Relaxed surfaces of MgAl2SiN4 (Pmn21)

Miller indices refer to the conventional cell with roughly a = 6.3 Å, b = 5.4 Å, c = 5.0 Å. A slab's termination, or an adsorbate's site, needn't be the most stable one. Unless it was free, the lattice is the bulk crystal's, which may come from another functional.

A (010) slab (8 Al, 4 Mg, 16 N and 4 Si atoms), relaxed in r2SCAN:
32
Lattice="4.9824 0 0 0 6.3249 0 0 0 23.4648" pbc="T T F"
N 2.933 0 7.199
Mg 4.952 0 7.213
N 3.234 3.162 7.526
Si 4.857 3.162 7.755
Al 2.525 1.511 8.096
Al 2.525 4.814 8.096
N 0.625 1.729 8.185
N 0.625 4.595 8.185
N 3.095 1.407 9.96
Al 4.969 1.557 10.01
Al 4.969 4.768 10.01
N 3.095 4.918 9.96
N 0.736 0 10.678
Si 2.487 0 10.776
Mg 2.536 3.162 10.833
N 0.419 3.162 10.959
N 2.91 0 12.506
Mg 0.045 0 12.632
Si 4.978 3.162 12.689
N 3.227 3.162 12.787
Al 2.478 1.605 13.455
N 0.604 1.756 13.505
N 0.604 4.569 13.505
Al 2.478 4.72 13.455
N 3.116 1.433 15.28
N 3.116 4.892 15.28
Al 0.033 1.652 15.369
Al 0.033 4.673 15.369
Si 2.366 0 15.709
N 0.743 0 15.939
N 0.441 3.162 16.265
Mg 2.461 3.162 16.252

A (110) slab (12 Al, 6 Mg, 24 N and 6 Si atoms), relaxed in r2SCAN:
48
Lattice="4.9824 0 0 0 8.2717 0 0 0 25.8266" pbc="T T F"
Mg 2.478 1.77 7.169
N 0.471 1.883 7.262
N 3.124 8.217 7.597
Al 4.878 0.233 7.697
N 0.622 4.619 8.281
Al 2.398 4.679 8.443
Si 0.023 3.007 8.478
N 3.235 3.077 8.595
N 0.736 7.552 9.022
Si 2.485 7.656 9.066
N 3.1 6.04 9.407
Al 4.981 5.896 9.476
N 0.603 2.484 10.078
Al 2.488 2.299 10.193
N 2.903 0.457 10.441
Mg 0.057 0.542 10.546
Mg 2.537 5.317 11.286
N 0.411 5.372 11.312
Al 0.003 3.509 11.525
N 3.096 3.359 11.641
Al 2.493 8.205 12.227
N 0.613 8.067 12.372
Si 4.969 6.464 12.637
N 3.224 6.554 12.747
N 0.733 2.734 13.079
Si 2.478 2.825 13.19
N 3.104 1.222 13.455
Al 0.002 1.084 13.6
N 0.605 5.93 14.186
Al 2.494 5.78 14.302
N 2.902 3.917 14.514
Mg 0.046 3.972 14.541
Mg 2.548 0.475 15.281
N 0.412 0.56 15.385
Al 4.979 6.99 15.634
N 3.095 6.805 15.749
N 0.609 3.248 16.42
Al 2.49 3.392 16.351
Si 4.976 1.633 16.761
N 3.227 1.737 16.805
N 0.743 6.212 17.232
Si 2.514 6.282 17.349
Al 4.889 4.61 17.384
N 3.113 4.67 17.546
Al 2.387 0.784 18.13
N 0.632 1.071 18.23
N 2.962 7.406 18.564
Mg 4.969 7.519 18.658

A (230) slab (28 Al, 14 Mg, 56 N and 14 Si atoms), relaxed in r2SCAN:
112
Lattice="4.9824 0 0 0 21.7648 0 0 0 25.1807" pbc="T T F"
Mg 2.473 7.779 7.189
N 3.238 0.625 7.32
N 0.615 2.235 7.268
N 3.113 5.895 7.263
N 0.467 7.864 7.302
Al 2.403 2.217 7.425
Al 4.865 6.173 7.421
Si 4.869 0.762 7.547
N 0.726 4.98 8.541
N 3.082 3.404 8.615
Si 2.477 5.072 8.601
N 2.943 19.46 8.627
N 0.621 21.472 8.609
Al 4.964 3.3 8.721
Si 0.021 8.751 8.707
Mg 2.508 15.988 8.744
Mg 4.978 19.412 8.659
Al 2.526 21.201 8.683
N 3.232 8.791 8.832
N 0.625 10.361 8.807
N 3.128 14.077 8.805
N 0.482 16.048 8.858
Al 2.403 10.41 8.967
Al 4.885 14.342 8.959
N 0.742 13.129 10.064
Si 2.493 13.24 10.138
N 2.898 5.859 10.153
N 0.6 7.924 10.178
Al 0.004 11.426 10.207
N 3.106 11.569 10.155
Al 2.516 18.643 10.215
N 3.086 0.341 10.32
Al 4.967 0.468 10.304
Mg 0.053 5.944 10.287
Al 2.485 7.732 10.254
Si 0.013 16.859 10.312
Mg 2.534 2.312 10.35
N 0.399 2.372 10.366
N 3.243 16.923 10.427
N 0.627 18.492 10.367
N 0.739 21.22 11.642
N 2.91 13.999 11.696
N 3.109 19.665 11.735
Al 2.489 5.002 11.809
Al 0.003 8.679 11.787
Mg 0.059 14.078 11.822
Al 2.503 15.881 11.802
N 0.62 16.055 11.752
Al 0.003 19.476 11.824
Si 2.487 21.268 11.756
Si 4.962 3.204 11.89
N 0.607 4.833 11.922
N 3.093 8.496 11.879
N 0.413 10.534 11.917
Mg 2.542 10.514 11.862
N 3.218 3.28 12.008
N 0.727 7.602 13.173
N 2.904 0.349 13.264
Mg 0.05 0.368 13.319
N 0.602 2.387 13.301
N 3.098 6.049 13.259
Si 2.471 7.678 13.291
Al 2.494 2.203 13.393
Al 4.981 5.881 13.372
Si 4.978 11.379 13.424
N 0.618 12.982 13.446
Al 2.495 13.171 13.357
N 3.111 16.592 13.429
Al 0.012 16.766 13.379
Mg 2.55 18.57 13.359
N 3.23 11.427 13.539
N 0.418 18.648 13.485
N 2.891 8.51 14.815
Mg 0.043 8.57 14.83
N 3.118 14.155 14.814
N 0.752 15.724 14.753
Al 4.976 3.15 14.927
Mg 2.544 4.939 14.894
Al 2.476 10.414 14.877
N 0.595 10.542 14.86
Si 2.504 15.789 14.869
N 3.091 2.958 15.003
N 0.407 5.023 15.028
Al 0.024 14.004 14.966
Si 0.001 19.407 15.043
N 0.615 21.078 15.026
Al 2.495 21.221 14.973
N 3.233 19.518 15.117
Al 4.894 0.472 16.214
Al 2.394 18.305 16.222
N 0.74 2.092 16.348
N 2.973 16.599 16.323
N 3.116 0.521 16.374
Mg 0.017 16.659 16.437
N 0.637 18.57 16.376
Si 2.512 2.132 16.473
Al 2.473 7.582 16.46
Al 0.035 11.446 16.497
Mg 2.487 13.235 16.522
Si 4.969 5.811 16.579
N 3.217 5.903 16.64
N 0.591 7.478 16.566
N 3.112 11.176 16.572
N 0.451 13.188 16.554
Si 2.378 10.12 17.634
Al 2.374 4.709 17.759
Al 4.894 8.666 17.755
N 2.958 3.018 17.879
N 0.622 4.987 17.917
N 3.106 8.648 17.913
N 0.747 10.257 17.86
Mg 4.964 3.103 17.992

A (120) slab (20 Al, 10 Mg, 40 N and 10 Si atoms), relaxed in r2SCAN:
80
Lattice="4.9824 0 0 0 13.7272 0 0 0 26.0702" pbc="T T F"
N 3.239 1.234 7.256
N 0.62 2.838 7.363
Si 4.871 1.348 7.492
Al 2.408 2.816 7.515
N 3.115 6.544 7.798
Al 4.871 6.791 7.979
Mg 2.502 8.459 7.963
N 0.475 8.488 8.087
N 2.937 11.891 8.238
Mg 4.976 11.864 8.271
N 0.619 0.173 8.428
Al 2.525 13.629 8.47
N 3.087 3.877 8.815
Al 4.968 3.761 8.916
N 0.73 5.451 8.933
Si 2.483 5.546 9.013
Si 0.006 9.128 9.622
Al 2.512 10.915 9.73
N 3.237 9.169 9.759
N 0.622 10.735 9.865
N 3.085 0.609 10.194
Al 4.968 0.754 10.203
N 0.4 2.636 10.442
Mg 2.538 2.586 10.42
N 2.901 6.113 10.657
Mg 0.054 6.182 10.793
Al 2.497 7.974 10.991
N 0.613 8.148 10.96
Al 4.982 11.571 11.415
N 3.104 11.749 11.352
N 0.733 13.313 11.421
Si 2.484 13.355 11.529
Si 4.965 3.289 12.059
N 3.221 3.344 12.175
Al 2.491 5.075 12.198
N 0.608 4.898 12.29
Al 0.002 8.68 12.64
N 3.101 8.495 12.717
Mg 2.538 10.48 12.847
N 0.421 10.51 12.969
N 2.912 0.303 13.101
Mg 0.047 0.332 13.223
Al 2.493 2.133 13.43
N 0.61 2.318 13.354
N 3.099 5.915 13.78
Al 0 5.738 13.872
N 0.73 7.469 13.895
Si 2.473 7.524 14.011
Si 4.975 11.185 14.541
N 3.225 11.227 14.649
N 0.612 12.791 14.719
Al 2.491 12.969 14.656
N 3.105 2.664 15.11
Al 0.005 2.839 15.079
Mg 2.545 4.631 15.277
N 0.41 4.699 15.413
N 2.891 8.176 15.628
Mg 0.047 8.227 15.65
Al 2.477 10.059 15.868
N 0.594 10.204 15.877
N 3.114 0.078 16.206
N 0.746 1.644 16.312
Al 0.021 13.625 16.34
Si 2.497 1.685 16.448
Si 4.975 5.267 17.057
N 3.221 5.362 17.137
Al 2.477 7.052 17.154
N 0.595 6.936 17.255
N 3.11 10.64 17.642
Al 0.034 10.912 17.6
N 0.446 12.649 17.832
Mg 2.485 12.676 17.799
N 2.966 2.325 17.983
Mg 0.011 2.353 18.107
Al 2.38 4.022 18.091
N 0.624 4.269 18.272
Al 4.899 7.996 18.555
Si 2.38 9.465 18.578
N 3.111 7.975 18.707
N 0.748 9.579 18.814

A (210) slab (16 Al, 8 Mg, 32 N and 8 Si atoms), relaxed in r2SCAN:
64
Lattice="4.9824 0 0 0 12.3962 0 0 0 23.6881" pbc="T T F"
N 0.641 10.253 7.153
N 0.725 6.864 7.279
Mg 2.485 0.827 7.385
N 0.473 0.944 7.476
N 0.613 3.84 7.49
Al 2.38 3.929 7.603
Si 2.294 6.979 7.641
Al 2.334 10.111 7.555
N 3.122 5.551 8.025
Mg 0.017 8.59 8.029
Al 0.049 11.672 8.122
Si 0.029 2.379 8.23
Al 0.015 5.444 8.161
N 2.947 8.444 8.178
N 3.237 2.512 8.32
N 3.138 11.556 8.366
N 0.614 2.448 9.91
N 0.752 11.461 9.942
Si 2.482 11.579 10.01
Al 2.485 2.297 10.071
Mg 2.534 5.441 10.126
N 0.407 5.535 10.086
N 0.607 8.444 10.149
Al 2.483 8.547 10.089
N 3.114 10.148 10.789
N 2.929 0.648 10.88
Mg 0.064 0.723 10.89
Al 0.004 3.866 10.928
Si 4.974 7.025 10.938
Al 0.02 10.066 10.922
N 3.224 7.119 11.028
N 3.103 3.752 11.109
N 0.612 7.03 12.58
N 0.733 3.663 12.66
Al 2.511 0.717 12.766
Si 2.483 3.758 12.75
Al 2.495 6.917 12.76
N 0.438 10.135 12.808
Mg 2.556 10.059 12.798
N 0.623 0.635 12.899
N 3.098 2.339 13.539
Al 4.975 2.236 13.599
N 2.898 5.247 13.602
Mg 0.043 5.342 13.563
Al 4.976 8.486 13.617
Si 4.973 11.6 13.678
N 3.243 11.718 13.746
N 3.105 8.335 13.778
N 0.647 11.623 15.323
N 0.746 8.27 15.368
N 0.456 2.338 15.511
Al 2.506 5.338 15.527
Si 2.52 8.403 15.458
Al 2.54 11.507 15.566
Mg 2.508 2.193 15.66
N 0.631 5.231 15.663
Si 4.785 3.804 16.047
Al 4.826 0.672 16.133
Al 4.871 6.854 16.085
N 3.105 6.943 16.198
N 2.964 9.838 16.212
Mg 4.977 9.956 16.303
N 3.216 3.918 16.41
N 3.132 0.53 16.536
